Relaxed structures from a DFT study of the bcc W(110) / about 10 Å of melt-quenched Ti2ON / bcc W(110) junction

They can include metastable forms and reference structures, such as a clean host or a free molecule. Learned potentials proposed many of the starting structures, and made any amorphous part.

The stack (N19O19Ti38W120), relaxed in r2SCAN under constraints:
196
Lattice="8.9633 0 0 -4.4816 9.507 0 0 0 44" pbc="T T F"
W 2.241 0 6.5
W 6.722 0 6.5
W 0 1.584 6.5
W 4.482 1.584 6.5
W 2.241 3.169 6.5
W 6.722 3.169 6.5
W 0 4.753 6.5
W 4.482 4.753 6.5
W -2.241 6.338 6.5
W 2.241 6.338 6.5
W 0 7.922 6.5
W 4.482 7.922 6.5
W 0 0 8.741
W 4.482 0 8.741
W 2.241 1.584 8.741
W 6.722 1.584 8.741
W 0 3.169 8.741
W 4.482 3.169 8.741
W -2.241 4.753 8.741
W 2.241 4.753 8.741
W 0 6.338 8.741
W 4.482 6.338 8.741
W -2.241 7.922 8.741
W 2.241 7.922 8.741
W 0 1.584 10.983
W 4.479 1.582 10.982
W 2.238 3.168 10.987
W 6.722 3.17 10.975
W 0.006 4.757 10.991
W 4.478 4.756 10.984
W -2.242 6.339 10.987
W 2.248 6.336 10.991
W 0.001 7.921 10.993
W 4.476 7.922 10.991
W -2.245 9.505 10.979
W 2.237 9.5 10.982
W 2.224 1.589 13.217
W 6.723 1.583 13.188
W -0.005 3.16 13.21
W 4.471 3.17 13.203
W 2.251 4.76 13.241
W 6.72 4.756 13.202
W 0.026 6.34 13.223
W -2.255 7.928 13.221
W 2.243 7.911 13.246
W -0.015 9.503 13.207
W 4.472 9.5 13.217
W 4.477 6.338 13.251
W 4.452 1.694 15.393
W 6.702 3.194 15.402
W 0.008 4.699 15.437
W -2.111 6.326 15.393
W 2.214 9.5 15.393
W 2.195 0.002 15.459
W -0.037 1.569 15.455
W 2.208 3.127 15.46
W 4.478 4.805 15.495
W 4.46 7.885 15.545
W -0.034 7.97 15.489
W 2.191 6.311 15.552
N 5.403 6.282 16.813
Ti 6.58 1.539 17.473
Ti 3.88 0.493 17.712
O 2.148 6.23 17.675
Ti 0.114 6.25 17.654
Ti -2.399 7.841 17.713
Ti -0.047 0.112 17.789
Ti 6.382 4.576 17.756
Ti 1.917 8.245 17.765
Ti -0.011 3.259 17.923
Ti 3.088 3.913 17.944
Ti 4.114 6.503 18.253
N 3.572 2.155 18.669
O 5.584 0.347 18.759
O 6.981 2.826 18.835
O -0.863 4.985 18.792
O 0.385 1.555 19.065
N 4.654 4.623 19.146
O -1.864 9.236 19.09
N 3.375 8.329 19.155
N 1.668 3.94 19.43
N 0.448 7.283 19.446
O -3.132 7.084 19.478
Ti 5.051 2.744 19.846
Ti 2.16 2.005 19.967
Ti 0.481 5.416 20.294
Ti 1.61 8.584 20.367
Ti -0.726 2.43 20.491
Ti -1.36 8.052 20.505
Ti 5.834 5.431 20.635
Ti 3.175 4.561 20.778
Ti 4.381 7.946 20.792
O 6.419 2.018 21.183
O -1.302 6.281 21.217
N 3.478 2.582 21.436
O -0.415 3.983 21.439
O -0.159 9.193 21.419
N 4.25 6.13 21.621
N 0.675 1.552 21.837
O -2.854 8.524 21.885
O 1.707 4.999 22.079
N 2.866 8.739 22.118
O 6.28 4.491 22.382
Ti 7.538 1.14 22.573
Ti 5.04 2.976 22.634
Ti 2.51 6.755 22.584
Ti 2.544 0.883 22.682
Ti 1.011 3.241 22.811
Ti -0.893 5.349 22.99
Ti 0.884 8.896 23
O 0.46 6.894 23.249
Ti 4.774 8.789 23.334
Ti 5.157 5.724 23.425
O 5.742 1.292 23.481
N 4.155 4.295 24.039
N 2.143 2.236 24.232
N -0.397 3.715 24.202
O -0.803 9.319 24.19
N 4.033 7.196 24.33
O 8.318 0.681 24.407
N -2.035 6.227 24.413
O 1.589 8.443 24.842
Ti -0.183 7.351 25.185
Ti 2.032 0.498 25.37
Ti 3.826 2.916 25.429
Ti 3.003 5.709 25.386
Ti 5.186 0.575 25.531
Ti 7.694 2.185 25.631
Ti 1.204 3.519 25.56
Ti -1.046 5.021 25.736
N 0.975 5.57 25.685
Ti 3.332 8.708 25.705
N 5.766 2.423 25.805
Ti -3.255 7.061 25.788
N -1.829 8.454 26.542
N 4.411 5.53 26.68
W 1.126 5.548 27.742
W 3.431 0.687 27.84
W 5.633 2.318 27.83
W 7.875 0.685 27.946
W 1.207 2.245 27.886
W 3.412 3.961 27.879
W 3.447 7.025 27.932
W -1.066 7.097 27.927
W -1.014 3.813 28.021
W 1.211 8.624 27.965
W -3.385 8.663 27.991
W 5.824 5.431 28.06
W 3.435 2.296 30.131
W 1.215 3.887 30.146
W 1.19 0.725 30.157
W 5.649 0.717 30.154
W -1.063 2.287 30.174
W 5.659 3.868 30.191
W -1.005 5.461 30.198
W 3.414 5.466 30.155
W -3.292 7.053 30.189
W 1.186 7.06 30.161
W -1.064 8.639 30.176
W 3.419 8.645 30.194
W 3.427 0.716 32.398
W 7.908 0.714 32.406
W 1.188 2.3 32.393
W 5.667 2.293 32.404
W -1.047 3.883 32.405
W 3.425 3.877 32.403
W 1.199 5.467 32.401
W 5.668 5.458 32.406
W -1.052 7.053 32.41
W 3.428 7.051 32.405
W -3.294 8.64 32.413
W 1.182 8.634 32.402
W 1.19 0.712 34.649
W 5.672 0.712 34.649
W -1.05 2.296 34.649
W 3.431 2.296 34.649
W 1.19 3.881 34.649
W 5.672 3.881 34.649
W -1.05 5.465 34.649
W 3.431 5.465 34.649
W -3.291 7.05 34.649
W 1.19 7.05 34.649
W -1.05 8.634 34.649
W 3.431 8.634 34.649
W 3.431 0.712 36.89
W 7.913 0.712 36.89
W 1.19 2.296 36.89
W 5.672 2.296 36.89
W -1.05 3.881 36.89
W 3.431 3.881 36.89
W 1.19 5.465 36.89
W 5.672 5.465 36.89
W -1.05 7.05 36.89
W 3.431 7.05 36.89
W -3.291 8.634 36.89
W 1.19 8.634 36.89

The stack (N19O19Ti38W120), relaxed in r2SCAN under constraints:
196
Lattice="8.9633 0 0 -4.4816 9.507 0 0 0 44" pbc="T T F"
W 2.241 0 6.5
W 6.722 0 6.5
W 0 1.584 6.5
W 4.482 1.584 6.5
W 2.241 3.169 6.5
W 6.722 3.169 6.5
W 0 4.753 6.5
W 4.482 4.753 6.5
W -2.241 6.338 6.5
W 2.241 6.338 6.5
W 0 7.922 6.5
W 4.482 7.922 6.5
W 0 0 8.741
W 4.482 0 8.741
W 2.241 1.584 8.741
W 6.722 1.584 8.741
W 0 3.169 8.741
W 4.482 3.169 8.741
W -2.241 4.753 8.741
W 2.241 4.753 8.741
W 0 6.338 8.741
W 4.482 6.338 8.741
W -2.241 7.922 8.741
W 2.241 7.922 8.741
W 6.72 0.009 10.981
W 0.002 1.582 10.989
W 4.485 1.584 10.986
W 2.239 3.161 10.965
W 6.736 3.174 10.991
W -0.007 4.755 10.989
W 4.49 4.758 10.986
W -2.249 6.339 10.999
W 2.24 6.348 10.974
W -0.009 7.922 10.995
W 4.487 7.929 10.996
W -2.239 9.498 10.985
W 2.245 1.562 13.207
W 6.744 1.596 13.221
W 0.011 3.16 13.231
W 4.514 3.171 13.183
W 2.238 4.748 13.159
W -0.046 6.336 13.229
W 4.492 6.349 13.241
W 2.222 7.94 13.202
W -4.479 9.502 13.239
W -0.002 9.504 13.221
W -2.235 4.763 13.258
W -2.245 7.915 13.281
W 2.382 3.181 15.286
W 2.126 6.296 15.269
W 4.533 1.608 15.44
W 2.235 0.074 15.489
W -0.014 1.625 15.526
W 6.701 3.168 15.453
W 4.521 4.821 15.483
W 0.002 7.906 15.511
W 4.426 7.945 15.503
W 2.242 9.491 15.456
W -0.032 4.693 15.557
W -2.24 6.402 15.604
N 3.551 6.289 16.728
N 0.947 3.18 16.769
Ti 2.338 4.683 17.56
O 0.106 7.732 17.591
Ti 4.587 0.164 17.723
Ti 2.271 1.873 17.672
O -2.308 6.898 17.746
Ti 2.175 7.551 17.691
Ti 5.375 3.169 17.878
Ti 7.772 0.448 17.974
Ti -3.021 8.721 17.997
Ti -0.552 3.207 18.08
Ti -0.579 5.978 18.102
Ti 4.878 6.134 18.15
O -2.121 4.545 18.549
O 6.875 2.063 18.733
N 3.993 4.471 18.741
N 4.131 8.099 18.686
O 0.688 1.238 18.793
O 1.546 5.989 18.827
O 4.182 1.795 18.852
N 1.649 9.051 19.097
O -1.466 9.106 19.165
Ti 0.076 8.143 20.102
N -0.594 6.284 20.185
Ti 5.95 1.178 20.274
Ti 1.126 4.803 20.286
O -0.454 3.456 20.375
Ti 3.138 8.356 20.436
Ti 3.092 1.087 20.473
Ti -1.895 4.84 20.459
Ti 4.087 4.173 20.614
O 5.41 5.821 20.641
Ti 0.645 1.833 20.731
N 2.445 3.017 20.872
O 5.74 3.131 21.179
N 7.618 0.662 21.319
N 4.534 0.306 21.469
N 1.648 0.392 21.681
Ti 7.505 2.494 22.09
O 0.966 5.196 22.189
Ti -0.507 6.436 22.192
N 3.703 7.729 22.203
Ti 5.418 6.807 22.368
O -1.641 4.686 22.511
Ti 1.413 8.937 22.609
O 0.409 2.512 22.735
Ti 2.712 5.958 22.831
Ti -1.419 9.068 22.791
Ti -4.452 9.483 22.8
Ti 2.359 2.861 22.943
Ti 5.818 3.821 23.579
O 4.224 2.806 23.825
Ti -0.04 4.223 23.82
N 4.665 5.689 23.754
N -2.88 8.014 24.055
N 0.095 9.142 24.132
N 2.03 4.364 24.19
O 2.125 7.332 24.207
O 2.149 1.464 24.435
O -0.447 6.102 24.423
Ti 4.029 7.42 25.024
Ti 7.669 1.81 25.165
Ti 3.921 4.422 25.17
Ti -2.667 6.154 25.194
N 3.816 9.422 25.153
Ti 3.975 1.299 25.338
Ti -0.73 7.836 25.449
Ti 1.75 8.962 25.36
N 6.026 4.193 25.459
Ti 1.424 5.943 25.499
Ti -3.106 9.457 25.514
O 5.886 1.424 25.555
N -0.28 3.4 25.561
Ti 1.571 2.95 25.723
N 2.663 4.521 26.608
W 5.968 4.495 27.494
W -0.774 2.995 27.649
W 3.705 6.122 27.585
W -3.014 7.687 27.65
W 3.716 9.271 27.597
W 5.944 1.391 27.653
W 3.681 2.986 27.734
W 1.446 7.692 27.701
W -0.793 9.315 27.696
W 1.468 1.367 27.834
W -0.821 6.15 27.763
W 1.315 4.589 28.017
W 8.148 1.362 29.918
W 5.921 2.962 29.904
W 3.698 4.564 29.946
W 5.889 6.13 29.91
W -0.809 7.717 29.941
W 3.689 7.724 29.902
W -3.048 9.281 29.944
W 1.452 9.308 29.912
W 3.702 1.369 29.953
W 1.427 2.941 30.019
W -0.867 4.546 29.964
W 1.447 6.181 30.006
W 1.431 1.365 32.191
W 5.921 1.38 32.17
W -0.82 2.96 32.179
W 3.683 2.964 32.178
W 5.906 4.549 32.174
W 1.428 4.552 32.194
W -0.815 6.137 32.175
W 3.679 6.139 32.178
W -3.049 7.711 32.169
W 1.435 7.735 32.191
W -0.805 9.302 32.176
W 3.674 9.301 32.165
W 3.673 1.379 34.424
W 8.154 1.379 34.424
W 1.432 2.964 34.424
W 5.914 2.964 34.424
W -0.809 4.548 34.424
W 3.673 4.548 34.424
W 1.432 6.133 34.424
W 5.914 6.133 34.424
W -0.809 7.717 34.424
W 3.673 7.717 34.424
W -3.05 9.302 34.424
W 1.432 9.302 34.424
W 1.432 1.379 36.665
W 5.914 1.379 36.665
W -0.809 2.964 36.665
W 3.673 2.964 36.665
W 1.432 4.548 36.665
W 5.914 4.548 36.665
W -0.809 6.133 36.665
W 3.673 6.133 36.665
W -3.05 7.717 36.665
W 1.432 7.717 36.665
W -0.809 9.302 36.665
W 3.673 9.302 36.665

The stack (N19O19Ti38W120), relaxed in r2SCAN under constraints:
196
Lattice="8.9633 0 0 -4.4816 9.507 0 0 0 44" pbc="T T F"
W 2.241 0 6.5
W 6.722 0 6.5
W 0 1.584 6.5
W 4.482 1.584 6.5
W 2.241 3.169 6.5
W 6.722 3.169 6.5
W 0 4.753 6.5
W 4.482 4.753 6.5
W -2.241 6.338 6.5
W 2.241 6.338 6.5
W 0 7.922 6.5
W 4.482 7.922 6.5
W 0 0 8.741
W 4.482 0 8.741
W 2.241 1.584 8.741
W 6.722 1.584 8.741
W 0 3.169 8.741
W 4.482 3.169 8.741
W -2.241 4.753 8.741
W 2.241 4.753 8.741
W 0 6.338 8.741
W 4.482 6.338 8.741
W -2.241 7.922 8.741
W 2.241 7.922 8.741
W 6.729 0.005 10.99
W -0.006 1.583 10.979
W 4.485 1.585 10.985
W 2.246 3.173 10.987
W 6.721 3.176 10.994
W 0.004 4.759 10.982
W 4.481 4.76 10.988
W -2.235 6.342 10.99
W 2.242 6.344 10.982
W 0.006 7.927 10.987
W 4.487 7.92 10.987
W -2.24 9.504 10.985
W 2.239 1.571 13.192
W 6.717 1.585 13.227
W -0.014 3.171 13.214
W 4.496 3.172 13.236
W 2.254 4.75 13.232
W 6.716 4.759 13.224
W 0.016 6.349 13.227
W 4.501 6.341 13.223
W -2.221 7.92 13.227
W 2.266 7.912 13.221
W -4.47 9.504 13.214
W 0.012 9.504 13.217
W -0.01 1.587 15.393
W 2.174 3.151 15.443
W -0.1 4.746 15.396
W 2.365 6.367 15.433
W 0.062 7.948 15.443
W 2.293 0.093 15.505
W 6.762 0.093 15.492
W 4.439 1.633 15.452
W 4.572 4.659 15.487
W -2.244 6.346 15.488
W 4.542 7.964 15.456
W 6.791 3.125 15.588
N 5.888 1.52 16.779
N 3.773 3.105 16.787
N 1.312 4.422 16.796
N 1.426 1.558 16.955
O 2.493 6.443 17.501
O 0.244 7.924 17.505
Ti -1.745 7.933 17.698
Ti 0.295 0.07 17.752
Ti 0.486 6.006 17.795
Ti 2.091 8.332 17.848
Ti 0.385 3.088 17.915
Ti 2.985 4.51 17.923
Ti 6.654 4.863 17.898
Ti 4.505 6.757 17.942
Ti 3.063 1.594 18.097
Ti 6.849 1.766 18.374
N 4.889 4.962 18.837
O -1.198 6.259 18.916
N -3.353 8.147 18.883
O -1.217 3.53 19.043
O -1.039 9.391 19.148
O 6.118 0.075 19.154
N 1.254 4.976 19.319
O -0.377 1.03 19.357
O 3.171 7.618 19.419
O 3.437 2.049 20.346
Ti 1.927 3.392 20.263
Ti 4.73 3.668 20.255
N 6.093 2.264 20.442
Ti -2.034 8.196 20.416
Ti 4.886 0.599 20.46
Ti -0.435 5.213 20.472
Ti 2.352 6.394 20.698
Ti 3.97 8.893 20.725
Ti -0.895 2.29 20.787
O 3.15 4.65 21.128
N -3.239 9.222 21.58
O 1.155 2.408 21.846
N -1.859 6.712 21.769
N 0.867 5.979 21.867
Ti 2.701 1.057 22.004
O -1.02 3.856 22.005
N 3.726 7.191 22.033
N 7.573 0.715 22.114
O 5.364 4.188 22.154
Ti -0.138 7.479 22.428
O 4.617 1.242 22.531
Ti 6.275 2.332 22.761
Ti 0.827 4.285 22.844
Ti 3.958 5.327 22.843
Ti -3.461 7.609 22.915
Ti -2.071 5.156 23.118
Ti 0.401 0.83 23.152
Ti 2.704 8.576 23.219
O 2.578 4.224 23.636
O 0.829 8.393 23.83
N 2.232 0.763 23.966
O -0.229 5.317 24.138
Ti 4.073 0.66 24.382
O -0.037 2.253 24.435
N 4.444 8.746 24.359
N 6.511 3.736 24.508
Ti 1.733 2.011 25.511
Ti 3.146 4.311 25.53
Ti -0.59 6.722 25.492
Ti -2.737 8.759 25.542
N 3.706 2.253 25.567
Ti -0.695 3.841 25.641
Ti 8.139 0.758 25.682
Ti 5.812 5.465 25.688
Ti 3.758 7.333 25.654
Ti 5.676 2.539 25.781
O 1.298 3.927 25.814
N -0.736 8.717 25.77
Ti 1.316 8.723 25.815
N 4.665 4.125 26.737
W 3.68 2.395 27.801
W -0.764 8.741 27.824
W 1.444 0.783 27.913
W 1.391 3.973 27.871
W -0.777 5.568 27.934
W 3.724 5.568 27.949
W -3.008 7.144 27.912
W 1.478 7.087 27.912
W 3.706 8.702 27.937
W 5.958 0.801 27.998
W -0.777 2.344 27.963
W 6.089 3.975 28.114
W 1.496 2.388 30.147
W -2.988 8.724 30.148
W 3.7 0.812 30.152
W 8.21 0.795 30.182
W 5.95 2.373 30.197
W -0.728 3.97 30.192
W 3.71 3.972 30.163
W 1.483 5.561 30.162
W 5.964 5.577 30.196
W -0.756 7.147 30.171
W 3.724 7.149 30.178
W 1.464 8.719 30.159
W 1.483 0.808 32.403
W 5.959 0.8 32.411
W -0.756 2.387 32.402
W 3.719 2.385 32.4
W 1.487 3.975 32.403
W 5.963 3.974 32.413
W -0.756 5.562 32.405
W 3.721 5.561 32.406
W 1.482 7.142 32.404
W -2.997 7.151 32.413
W -0.759 8.729 32.397
W 3.723 8.728 32.399
W 3.721 0.808 34.65
W 8.203 0.808 34.65
W 1.481 2.392 34.65
W 5.962 2.392 34.65
W -0.76 3.977 34.65
W 3.721 3.977 34.65
W 1.481 5.561 34.65
W 5.962 5.561 34.65
W -0.76 7.146 34.65
W 3.721 7.146 34.65
W -3.001 8.73 34.65
W 1.481 8.73 34.65
W 1.481 0.808 36.891
W 5.962 0.808 36.891
W -0.76 2.392 36.891
W 3.721 2.392 36.891
W 1.481 3.977 36.891
W 5.962 3.977 36.891
W -0.76 5.561 36.891
W 3.721 5.561 36.891
W -3.001 7.146 36.891
W 1.481 7.146 36.891
W -0.76 8.73 36.891
W 3.721 8.73 36.891

The stack (N19O19Ti38W120, net moment 0.5 μB), relaxed in r2SCAN under constraints:
196
Lattice="8.9633 0 0 -4.4816 9.507 0 0 0 44" pbc="T T F"
W 2.241 0 6.5
W 6.722 0 6.5
W 0 1.584 6.5
W 4.482 1.584 6.5
W 2.241 3.169 6.5
W 6.722 3.169 6.5
W 0 4.753 6.5
W 4.482 4.753 6.5
W -2.241 6.338 6.5
W 2.241 6.338 6.5
W 0 7.922 6.5
W 4.482 7.922 6.5
W 0 0 8.741
W 4.482 0 8.741
W 2.241 1.584 8.741
W 6.722 1.584 8.741
W 0 3.169 8.741
W 4.482 3.169 8.741
W -2.241 4.753 8.741
W 2.241 4.753 8.741
W 0 6.338 8.741
W 4.482 6.338 8.741
W -2.241 7.922 8.741
W 2.241 7.922 8.741
W 6.721 0.011 10.982
W 0.002 1.583 10.99
W 4.486 1.585 10.987
W 2.24 3.163 10.966
W 6.736 3.175 10.992
W -0.006 4.756 10.989
W 4.49 4.759 10.986
W -2.248 6.341 11
W 2.241 6.349 10.975
W -0.009 7.923 10.995
W 4.487 7.93 10.996
W -2.239 9.5 10.985
W 4.48 0 13.22
W 2.245 1.565 13.208
W 6.745 1.598 13.221
W 0.012 3.163 13.233
W 4.515 3.174 13.184
W 2.24 4.751 13.16
W -0.044 6.337 13.229
W 4.493 6.352 13.243
W 2.223 7.942 13.202
W -4.478 9.504 13.241
W -2.234 4.766 13.258
W -2.244 7.917 13.282
W 2.381 3.191 15.288
W 2.13 6.3 15.272
W 4.534 1.61 15.439
W 2.235 0.077 15.494
W -0.015 1.631 15.531
W 6.702 3.171 15.453
W 4.522 4.825 15.487
W 0.004 7.908 15.507
W 4.427 7.949 15.503
W 2.242 9.496 15.457
W -0.035 4.701 15.561
W -2.24 6.405 15.604
N 3.556 6.295 16.735
N 0.948 3.191 16.779
Ti 2.333 4.701 17.567
O 0.11 7.731 17.576
Ti 4.583 0.155 17.729
Ti 2.282 1.886 17.65
O -2.305 6.901 17.743
Ti 2.177 7.559 17.692
Ti 5.367 3.165 17.875
Ti 7.778 0.457 17.969
Ti -3.011 8.724 18.01
Ti -0.564 3.224 18.073
Ti -0.573 5.987 18.097
Ti 4.883 6.13 18.157
O -2.133 4.559 18.562
O 6.873 2.068 18.728
N 3.987 4.465 18.735
N 4.136 8.11 18.681
O 0.748 1.23 18.814
O 4.169 1.787 18.849
O 1.535 6.005 18.843
N 1.636 9.051 19.105
O -1.444 9.07 19.183
Ti 0.082 8.132 20.149
N -0.612 6.28 20.216
Ti 5.937 1.19 20.269
Ti 1.115 4.825 20.317
O -0.461 3.467 20.364
Ti 3.135 8.372 20.427
Ti 3.065 1.069 20.459
Ti -1.911 4.856 20.465
Ti 4.063 4.169 20.608
O 5.388 5.824 20.631
Ti 0.627 1.836 20.742
N 2.421 3.017 20.862
O 5.725 3.138 21.166
N 7.612 0.671 21.31
N 4.524 0.328 21.471
N 1.627 0.387 21.676
Ti 7.494 2.502 22.092
O 0.924 5.235 22.197
N 3.665 7.732 22.196
Ti -0.595 6.481 22.297
Ti 5.394 6.823 22.363
O -1.625 4.628 22.511
Ti 1.431 8.983 22.602
O 0.411 2.508 22.73
Ti 2.695 5.954 22.832
Ti -1.42 9.119 22.806
Ti -4.465 9.48 22.805
Ti 2.367 2.849 22.933
Ti 5.819 3.813 23.588
N 4.653 5.688 23.738
O 4.225 2.801 23.82
Ti -0.029 4.2 23.809
N -2.868 8.009 24.032
N 0.108 9.142 24.132
N 2.03 4.356 24.178
O 2.119 7.327 24.208
O 2.157 1.448 24.422
O -0.444 6.094 24.415
Ti 4.025 7.411 25.032
Ti 7.669 1.807 25.167
Ti 3.917 4.422 25.166
Ti -2.682 6.161 25.198
N 3.817 9.415 25.157
Ti 3.979 1.295 25.341
Ti -0.745 7.836 25.441
Ti 1.752 8.956 25.363
N 6.025 4.185 25.457
Ti 1.413 5.935 25.497
Ti -3.108 9.452 25.51
O 5.888 1.419 25.559
N -0.274 3.398 25.558
Ti 1.576 2.94 25.716
N 2.659 4.514 26.603
W 5.966 4.492 27.492
W -0.774 2.991 27.649
W 3.703 6.115 27.582
W 3.715 9.268 27.596
W 5.943 1.388 27.653
W 3.679 2.981 27.734
W -3.016 7.685 27.65
W 1.444 7.687 27.699
W -0.795 9.31 27.696
W 1.467 1.362 27.83
W -0.824 6.144 27.761
W 1.313 4.583 28.014
W 8.149 1.36 29.917
W 5.92 2.96 29.904
W 3.697 4.56 29.945
W 5.888 6.127 29.909
W -0.809 7.714 29.94
W 3.688 7.721 29.902
W -3.048 9.279 29.943
W 1.452 9.305 29.911
W 3.702 1.366 29.952
W 1.427 2.939 30.018
W -0.868 4.543 29.962
W 1.446 6.178 30.004
W 1.432 1.364 32.19
W 5.921 1.379 32.169
W -0.82 2.959 32.179
W 3.683 2.962 32.177
W 5.906 4.547 32.174
W 1.428 4.551 32.193
W -0.815 6.136 32.174
W 3.679 6.137 32.177
W -3.049 7.709 32.168
W 1.435 7.733 32.19
W -0.806 9.301 32.175
W 3.674 9.299 32.164
W 3.673 1.379 34.424
W 8.154 1.379 34.424
W 1.432 2.964 34.424
W 5.914 2.964 34.424
W -0.809 4.548 34.424
W 3.673 4.548 34.424
W 1.432 6.133 34.424
W 5.914 6.133 34.424
W -0.809 7.717 34.424
W 3.673 7.717 34.424
W -3.05 9.302 34.424
W 1.432 9.302 34.424
W 1.432 1.379 36.665
W 5.914 1.379 36.665
W -0.809 2.964 36.665
W 3.673 2.964 36.665
W 1.432 4.548 36.665
W 5.914 4.548 36.665
W -0.809 6.133 36.665
W 3.673 6.133 36.665
W -3.05 7.717 36.665
W 1.432 7.717 36.665
W -0.809 9.302 36.665
W 3.673 9.302 36.665

One of the parted halves (N6O5Ti10W60), relaxed in r2SCAN with the first 24 atoms held:
81
Lattice="8.9633 0 0 -4.4816 9.507 0 0 0 44" pbc="T T F"
W 2.241 0 6.5
W 6.722 0 6.5
W 0 1.584 6.5
W 4.482 1.584 6.5
W 2.241 3.169 6.5
W 6.722 3.169 6.5
W 0 4.753 6.5
W 4.482 4.753 6.5
W -2.241 6.338 6.5
W 2.241 6.338 6.5
W 0 7.922 6.5
W 4.482 7.922 6.5
W 0 0 8.741
W 4.482 0 8.741
W 2.241 1.584 8.741
W 6.722 1.584 8.741
W 0 3.169 8.741
W 4.482 3.169 8.741
W -2.241 4.753 8.741
W 2.241 4.753 8.741
W 0 6.338 8.741
W 4.482 6.338 8.741
W -2.241 7.922 8.741
W 2.241 7.922 8.741
W -0.006 1.583 10.976
W 4.483 1.585 10.979
W 2.243 3.172 10.986
W 6.718 3.178 10.991
W 0 4.764 10.989
W 4.479 4.764 10.991
W -2.239 6.34 10.999
W 2.241 6.34 10.988
W -0.003 7.924 10.983
W 4.487 7.919 10.988
W -2.242 9.503 10.986
W 2.244 9.503 10.989
W 2.24 1.576 13.193
W 6.715 1.59 13.191
W -0.01 3.172 13.202
W 4.483 3.188 13.232
W 2.26 4.758 13.236
W 6.701 4.767 13.243
W 0.009 6.344 13.238
W -2.235 7.923 13.232
W 2.259 7.901 13.215
W -4.472 9.5 13.217
W 0.007 9.482 13.214
W 4.492 6.334 13.26
W 6.747 0.053 15.392
W -0.027 1.587 15.381
W 4.482 1.627 15.378
W 2.166 3.183 15.444
W -0.085 4.772 15.405
W 2.287 0.057 15.491
W 6.803 3.133 15.502
W 2.31 6.265 15.476
W -2.216 6.397 15.487
W 0.064 7.944 15.506
W 4.502 7.939 15.503
W 4.62 4.717 15.685
N 3.774 3.083 16.739
N 5.828 1.339 16.814
N 1.471 4.697 16.773
N 1.444 1.56 16.879
Ti 0.355 3.151 17.698
O 0.226 8.128 17.7
Ti 2.129 8.357 17.701
Ti 0.329 0.061 17.755
Ti 3.124 1.587 17.752
Ti -2.117 4.831 17.835
Ti -1.773 7.781 17.812
Ti 0.587 6.148 17.869
Ti 3.009 4.541 17.997
N 4.956 4.945 17.989
Ti 4.466 6.803 17.98
Ti 7.085 1.743 18.15
O 2.539 6.505 18.561
O 7.548 0.062 18.829
O -1.224 3.36 18.841
O -1.088 6.178 18.774
N -3.355 8.135 18.759

One of the parted halves (N13O14Ti28W60), relaxed in r2SCAN with the first 24 atoms held:
115
Lattice="8.9633 0 0 -4.4816 9.507 0 0 0 44" pbc="T T F"
W 3.721 0.808 34.65
W 8.203 0.808 34.65
W 1.481 2.392 34.65
W 5.962 2.392 34.65
W -0.76 3.977 34.65
W 3.721 3.977 34.65
W 1.481 5.561 34.65
W 5.962 5.561 34.65
W -0.76 7.146 34.65
W 3.721 7.146 34.65
W -3.001 8.73 34.65
W 1.481 8.73 34.65
W 1.481 0.808 36.891
W 5.962 0.808 36.891
W -0.76 2.392 36.891
W 3.721 2.392 36.891
W 1.481 3.977 36.891
W 5.962 3.977 36.891
W -0.76 5.561 36.891
W 3.721 5.561 36.891
W -3.001 7.146 36.891
W 1.481 7.146 36.891
W -0.76 8.73 36.891
W 3.721 8.73 36.891
N 0.931 5.482 19.549
O -0.139 1.09 19.555
O 2.222 8.633 19.816
O 3.883 0.146 20.185
O 3.277 2.603 20.31
Ti 1.829 3.932 20.375
N 6.152 2.308 20.471
Ti 4.81 3.62 20.528
O 3.399 5.166 20.477
Ti 2.06 6.816 20.522
Ti -0.849 2.315 20.698
Ti -0.473 5.29 20.742
Ti -1.626 8.147 20.705
Ti 3.974 9.13 20.654
Ti 5.647 0.369 20.832
N -3.067 9.157 21.535
Ti 2.835 1.146 21.661
O 1.152 2.434 21.734
N 3.696 7.367 21.833
N -1.821 6.603 21.859
N 7.541 0.757 22.064
O -1.095 3.807 22.143
N 1.325 5.875 22.102
O 5.159 4.179 22.272
O 4.64 1.297 22.499
Ti 3.445 5.406 22.5
Ti 0.035 7.173 22.727
Ti 6.312 2.428 22.791
Ti -3.547 7.601 22.792
Ti 0.86 4.097 22.874
Ti 0.498 0.839 23.042
Ti -2.166 5.159 23.194
Ti 2.705 8.585 23.219
O 2.652 4.052 23.645
N 2.266 0.806 23.866
O 0.846 8.502 23.858
O -0.277 5.458 24.105
Ti 4.064 0.661 24.301
N 4.483 8.741 24.284
O 0.018 2.3 24.362
N 6.488 3.772 24.589
Ti 1.767 2.033 25.453
Ti 3.169 4.313 25.496
Ti -2.742 8.767 25.506
Ti 8.175 0.766 25.616
N 3.735 2.212 25.579
Ti -0.674 3.829 25.646
Ti -0.612 6.717 25.589
Ti 3.754 7.339 25.624
Ti 5.683 2.509 25.801
O 1.315 3.968 25.787
Ti 5.851 5.464 25.786
N -0.743 8.727 25.76
Ti 1.315 8.754 25.824
N 4.656 4.112 26.747
W 3.667 2.395 27.793
W -0.77 8.752 27.824
W 1.441 0.792 27.893
W -0.774 2.347 27.943
W 1.392 3.983 27.857
W 3.72 5.572 27.947
W 1.476 7.098 27.918
W -3.01 7.155 27.919
W 3.706 8.714 27.915
W 5.961 0.802 28.006
W -0.777 5.564 27.96
W 6.081 3.967 28.13
W 3.696 0.817 30.149
W 1.491 2.391 30.139
W -2.993 8.731 30.144
W 8.211 0.797 30.177
W 5.948 2.373 30.201
W -0.728 3.97 30.194
W 3.705 3.976 30.164
W 1.481 5.563 30.163
W 5.958 5.578 30.202
W -0.761 7.155 30.177
W 3.72 7.153 30.175
W 1.463 8.721 30.158
W 1.481 0.81 32.401
W 5.957 0.801 32.411
W -0.757 2.387 32.401
W 3.715 2.387 32.398
W 1.485 3.976 32.403
W 5.961 3.975 32.414
W -0.758 5.564 32.405
W 3.718 5.562 32.406
W 1.481 7.144 32.405
W -3.001 7.154 32.413
W -0.761 8.732 32.398
W 3.721 8.73 32.398
